Relaxed point defects in Ba4B11O20F (Cmc21)

Each is one defect in a periodic cell, named by the atoms that it adds and removes. Nearby atoms may have rearranged, and its site needn't be the most stable one. Unless it was free, the lattice is the bulk crystal's, which may come from another functional.

One O vacancy (B22Ba8F2O39), relaxed in r2SCAN:
71
Lattice="0 0 8.6482 0 10.7273 0 -9.4205 -16.091 0" pbc="T T T"
Ba -9.338 -15.319 0.108
B -8.043 -12.109 0.077
O -6.632 -3.724 0.101
O -2.751 1.498 0.08
B -1.107 4.382 0.221
B -5.841 -0.471 0.305
O -4.914 0.537 0.286
B -3.429 -5.68 0.426
O -4.42 -4.726 0.366
O -3.726 3.698 0.424
B -5.898 -4.887 0.53
B -3.469 0.327 0.507
O -2.118 5.47 0.491
O -9.192 -11.315 0.582
O -5.615 -1.672 0.933
B -2.755 2.673 0.943
B -6.878 -2.522 0.959
O -1.418 3.189 0.983
O -8.926 -8.035 1.401
Ba -6.061 -7.922 1.898
Ba -3.207 -2.686 1.88
O -3.2 0.014 1.935
O -6.146 -5.172 1.965
O -3.181 2.345 2.333
O -7.015 -2.979 2.392
B -9.109 -8.85 2.451
F -0.099 0.818 2.637
B -6.598 -4.207 2.823
B -3.081 1.062 2.797
O -8.031 -9.519 3.036
O -0.921 7.142 3.109
Ba -0.011 3.467 3.223
O -2.913 0.859 4.133
O -6.608 -4.476 4.169
O -2.279 5.403 4.186
O -2.683 -1.53 4.428
B -1.167 6.383 4.399
B -8.143 -9.875 4.484
O -6.711 -6.863 4.45
O -4.554 -5.88 4.486
B -3.559 -4.943 4.474
Ba -0.046 9.79 4.52
O -3.845 -3.616 4.721
O -7.092 -10.875 4.766
O -5.602 -8.996 4.835
B -5.984 -5.666 4.804
O -4.812 -0.542 4.779
B -5.825 0.369 4.793
O -0.001 5.633 4.784
B -3.356 -0.327 4.859
O -7.954 -8.674 5.3
B -6.663 -8.045 5.32
B -2.799 -2.714 5.301
O -1.529 7.351 5.419
O -0.535 2.572 5.722
Ba -6.097 -2.641 6.205
Ba -3.262 2.699 6.172
O -6.12 -5.355 6.254
O -2.991 -0.016 6.269
O -6.324 -7.672 6.724
O -3.263 -2.337 6.66
B -0.256 3.337 6.786
F -9.372 -6.462 7.06
B -3.054 -1.072 7.131
B -6.291 -6.373 7.152
O -1.232 4.131 7.393
O -8.458 -12.847 7.456
Ba -9.234 -9.119 7.583
O -7.036 -11.039 8.301
O -6.398 -6.103 8.489
O -2.972 -0.887 8.479
